Relaxed structures: P-3m1 PtTe2(0001) on Pmc21 AlGaN2(010) [wurtzite (10-10)]

7 cells of PtTe2(0001) on 6 of AlGaN2(010), with [1-540] along [001]; the film is strained by +1.8% and −4.9% in the plane and +3.1% along its normal. The learned potential PET-MAD placed the film on the substrate, for up to three pairs of terminations. DFT then relaxed up to 6 Å on each side of the interface, with the rest of the substrate held and the rest of the film rigid, and the same atoms of each slab alone.

The interface (48 Al, 48 Ga, 96 N, 21 Pt and 42 Te atoms), relaxed in r2SCAN+rVV10:
255
Lattice="0 10.1755 0 -9.4244 -5.0877 0 0 0 50.4" pbc="T T F"
N -6.283 -3.123 7.118
N -6.283 1.965 7.118
N -3.141 1.965 7.118
N 0 1.965 7.118
N -3.141 7.052 7.118
N 0 7.052 7.118
Ga -6.283 0.17 7.332
Ga -3.142 0.17 7.332
Ga 0 0.17 7.332
Ga -6.283 5.258 7.332
Ga -3.142 5.258 7.332
Ga 0 5.258 7.332
Al -7.853 -2.557 7.881
Al -7.853 2.531 7.881
Al -4.711 2.531 7.881
Al -1.57 2.531 7.881
Al -4.711 7.619 7.881
Al -1.57 7.619 7.881
N -7.853 -0.666 7.987
N -4.712 -0.666 7.987
N -1.57 -0.666 7.987
N -7.853 4.422 7.987
N -4.712 4.422 7.987
N -1.57 4.422 7.987
N -7.854 -3.193 9.722
N -7.854 1.895 9.722
N -4.713 1.895 9.722
N -1.571 1.895 9.722
N -4.713 6.983 9.722
N -1.571 6.983 9.722
Al -7.854 0.012 9.806
Al -4.712 0.012 9.806
Al -1.571 0.012 9.806
Al -7.854 5.1 9.806
Al -4.712 5.1 9.806
Al -1.571 5.1 9.806
Ga -6.283 -2.558 10.65
N -6.283 -0.589 10.632
N -3.142 -0.589 10.632
Ga -6.283 2.53 10.65
Ga -3.142 2.53 10.65
Ga 0 2.53 10.65
N -6.283 4.499 10.632
N -3.142 4.499 10.632
N 0 4.499 10.632
Ga -3.142 7.618 10.65
Ga 0 7.618 10.65
N 0 9.587 10.632
N -6.283 -3.124 12.519
Ga -6.283 0.002 12.49
Ga -3.141 0.002 12.49
Ga 0 0.002 12.49
N -6.283 1.963 12.519
N -3.141 1.963 12.519
N 0 1.963 12.519
Ga -6.283 5.09 12.49
Ga -3.141 5.09 12.49
Ga 0 5.09 12.49
N -3.141 7.051 12.519
N 0 7.051 12.519
Al -7.854 -2.544 13.391
Al -4.712 -2.544 13.391
N -7.854 -0.655 13.428
N -4.712 -0.655 13.428
N -1.571 -0.655 13.428
Al -7.854 2.544 13.391
Al -4.712 2.544 13.391
Al -1.571 2.544 13.391
N -7.854 4.433 13.428
N -4.712 4.433 13.428
N -1.571 4.433 13.428
Al -1.571 7.632 13.391
N -7.854 -3.199 15.156
Al -7.854 0 15.193
Al -4.712 0 15.193
Al -1.571 0 15.193
N -7.854 1.889 15.156
N -4.712 1.889 15.156
N -1.571 1.889 15.156
Al -7.854 5.088 15.193
Al -4.712 5.088 15.193
Al -1.571 5.088 15.193
N -4.712 6.976 15.156
N -1.571 6.977 15.156
Ga -6.283 -2.542 16.094
N -6.283 -0.58 16.065
N -3.141 -0.58 16.065
Ga -6.283 2.546 16.094
Ga -3.141 2.546 16.094
Ga 0 2.546 16.094
N -6.283 4.507 16.065
N -3.141 4.507 16.065
N 0 4.507 16.065
Ga -3.141 7.634 16.094
Ga 0 7.634 16.094
N 0 9.595 16.065
Ga -6.283 0.002 17.925
Ga -3.141 0.002 17.925
Ga 0 0.002 17.925
Ga -6.283 5.09 17.925
Ga -3.141 5.09 17.925
Ga 0 5.09 17.925
N -6.283 -3.124 17.954
N -6.283 1.963 17.954
N -3.141 1.963 17.954
N 0 1.963 17.954
N -3.141 7.051 17.954
N 0 7.051 17.954
Al -7.854 -2.544 18.826
Al -4.712 -2.544 18.826
Al -7.854 2.544 18.826
Al -4.712 2.544 18.826
Al -1.571 2.544 18.826
Al -1.571 7.632 18.826
N -7.854 -0.655 18.863
N -4.712 -0.655 18.863
N -1.571 -0.655 18.863
N -7.854 4.433 18.863
N -4.712 4.433 18.863
N -1.571 4.433 18.863
N -7.854 -3.199 20.591
Al -7.854 0 20.628
Al -4.712 0 20.628
Al -1.571 0 20.628
N -7.854 1.889 20.591
N -4.712 1.889 20.591
N -1.571 1.889 20.591
Al -7.854 5.088 20.628
Al -4.712 5.088 20.628
Al -1.571 5.088 20.628
N -4.712 6.976 20.591
N -1.571 6.977 20.591
Ga -6.283 -2.542 21.529
N -6.283 -0.58 21.5
N -3.141 -0.58 21.5
Ga -6.283 2.546 21.529
Ga -3.141 2.546 21.529
Ga 0 2.546 21.529
N -6.283 4.507 21.5
N -3.141 4.507 21.5
N 0 4.507 21.5
Ga -3.141 7.634 21.529
Ga 0 7.634 21.529
N 0 9.595 21.5
N -9.415 -3.133 23.377
N -6.279 -3.133 23.39
Ga -9.419 -0.005 23.362
Ga -6.283 -0.007 23.366
Ga -3.137 -0.009 23.363
N -9.416 1.956 23.391
N -6.282 1.957 23.392
N -3.145 1.956 23.379
Ga -9.418 5.079 23.36
Ga -6.285 5.079 23.365
Ga -3.141 5.084 23.364
N -3.142 7.046 23.393
Al -7.848 -2.541 24.228
Al -4.714 -2.538 24.243
Al -4.711 2.559 24.235
Al -1.569 2.552 24.199
Al -1.564 7.634 24.23
N -7.856 -0.655 24.295
N -4.709 -0.655 24.279
N -1.56 -0.66 24.28
Al -7.848 2.549 24.25
N -7.855 4.434 24.296
N -4.714 4.444 24.286
N -1.565 4.436 24.283
N -7.854 -3.234 26.031
N -4.694 1.884 26.023
N -1.551 1.86 25.972
N -1.576 6.951 26.031
Al -7.839 -0.019 26.116
Al -4.711 -0.002 26.088
Al -1.556 -0.022 26.09
N -7.848 1.869 26.051
Al -7.847 5.043 26.12
Al -4.721 5.053 26.113
Al -1.577 5.058 26.103
N -4.722 6.956 26.064
Ga -0.004 2.648 26.719
Ga -6.298 -2.427 26.814
N -3.134 -0.571 26.836
Ga -3.107 2.63 26.775
Ga -3.141 7.749 26.776
Ga -0.004 7.681 26.842
N -9.422 -0.616 26.899
N -6.265 -0.582 26.866
Ga -6.263 2.618 26.858
N -6.283 4.469 26.902
N -3.141 4.467 26.862
N -0.006 9.543 26.909
Te -0.301 5.995 29.373
Te -3.03 -1.543 29.545
Te -5.775 1.587 29.473
Te -1.735 2.231 29.45
Te -7.035 -2.226 29.56
Te -8.371 4.356 29.574
Te -4.411 5.144 29.553
Pt -7.554 0.116 30.813
Pt -8.892 -3.586 30.93
Pt -3.513 0.814 30.863
Pt -2.17 4.457 30.855
Pt -6.186 3.714 31.037
Pt -4.859 7.323 31.037
Pt -0.803 8.078 30.985
Te -9.352 -1.3 32.222
Te -5.351 -0.542 32.288
Te -1.32 0.155 32.325
Te -8.03 2.271 32.31
Te -3.914 3.016 32.302
Te -2.625 6.632 32.297
Te -6.702 5.915 32.382
Te -7.184 -1.928 34.959
Te -3.145 -1.201 34.959
Te -5.838 1.706 34.959
Te -1.799 2.433 34.959
Te -8.53 4.614 34.959
Te -4.491 5.34 34.959
Te -0.452 6.067 34.959
Pt -9 -3.351 36.36
Pt -4.961 -2.625 36.36
Pt -7.654 0.283 36.36
Pt -3.615 1.01 36.36
Pt -6.307 3.917 36.36
Pt -2.268 4.644 36.36
Pt -0.922 8.278 36.36
Te -5.43 -0.414 37.763
Te -1.391 0.313 37.763
Te -8.123 2.493 37.763
Te -4.084 3.22 37.763
Te -0.045 3.947 37.763
Te -6.776 6.127 37.763
Te -2.737 6.854 37.763
Te -7.319 -1.751 40.472
Te -3.28 -1.024 40.472
Te -5.973 1.883 40.472
Te -1.934 2.61 40.472
Te -8.666 4.791 40.472
Te -4.627 5.518 40.472
Te -0.588 6.245 40.472
Pt -9.141 -3.162 41.867
Pt -5.102 -2.435 41.867
Pt -7.795 0.472 41.867
Pt -3.756 1.199 41.867
Pt -6.449 4.106 41.867
Pt -2.41 4.833 41.867
Pt -1.063 8.467 41.867
Te -5.58 -0.211 43.288
Te -1.541 0.516 43.288
Te -8.273 2.696 43.288
Te -4.234 3.423 43.288
Te -0.195 4.15 43.288
Te -6.926 6.331 43.288
Te -2.888 7.057 43.288

The strained slab of P-3m1 PtTe2(0001) alone (21 Pt and 42 Te atoms), relaxed in r2SCAN+rVV10:
63
Lattice="0 10.1755 0 -9.4244 -5.0877 0 0 0 26.88" pbc="T T F"
Te -7.05 -2.168 6.546
Te -3.01 -1.441 6.545
Te -5.703 1.467 6.546
Te -1.664 2.194 6.546
Te -8.396 4.374 6.545
Te -4.357 5.101 6.545
Te -0.318 5.828 6.545
Pt -8.876 -3.579 7.966
Pt -7.529 0.056 7.966
Pt -3.49 0.782 7.966
Pt -6.183 3.691 7.966
Pt -2.144 4.417 7.966
Pt -4.837 7.324 7.966
Pt -0.797 8.051 7.966
Te -9.35 -1.355 9.335
Te -5.311 -0.628 9.336
Te -1.271 0.098 9.336
Te -8.003 2.279 9.336
Te -3.964 3.006 9.335
Te -6.657 5.914 9.336
Te -2.618 6.64 9.336
Te -7.186 -1.956 12.041
Te -3.147 -1.229 12.041
Te -5.84 1.679 12.041
Te -1.801 2.405 12.041
Te -8.533 4.586 12.041
Te -4.494 5.313 12.041
Te -0.455 6.04 12.041
Pt -9.002 -3.379 13.442
Pt -4.963 -2.652 13.442
Pt -7.656 0.255 13.442
Pt -3.617 0.982 13.442
Pt -6.309 3.889 13.442
Pt -2.27 4.616 13.442
Pt -0.924 8.25 13.442
Te -5.432 -0.442 14.845
Te -1.393 0.285 14.845
Te -8.125 2.466 14.845
Te -4.086 3.192 14.845
Te -0.047 3.919 14.845
Te -6.779 6.1 14.845
Te -2.74 6.826 14.845
Te -7.322 -1.778 17.555
Te -3.283 -1.052 17.555
Te -5.975 1.856 17.555
Te -1.936 2.583 17.555
Te -8.668 4.763 17.555
Te -4.629 5.49 17.555
Te -0.59 6.217 17.555
Pt -9.144 -3.19 18.949
Pt -5.105 -2.463 18.949
Pt -7.797 0.444 18.949
Pt -3.758 1.171 18.949
Pt -6.451 4.078 18.949
Pt -2.412 4.805 18.949
Pt -1.066 8.439 18.949
Te -5.582 -0.239 20.37
Te -1.544 0.488 20.37
Te -8.275 2.669 20.37
Te -4.236 3.396 20.37
Te -0.197 4.122 20.37
Te -6.929 6.303 20.37
Te -2.89 7.03 20.37
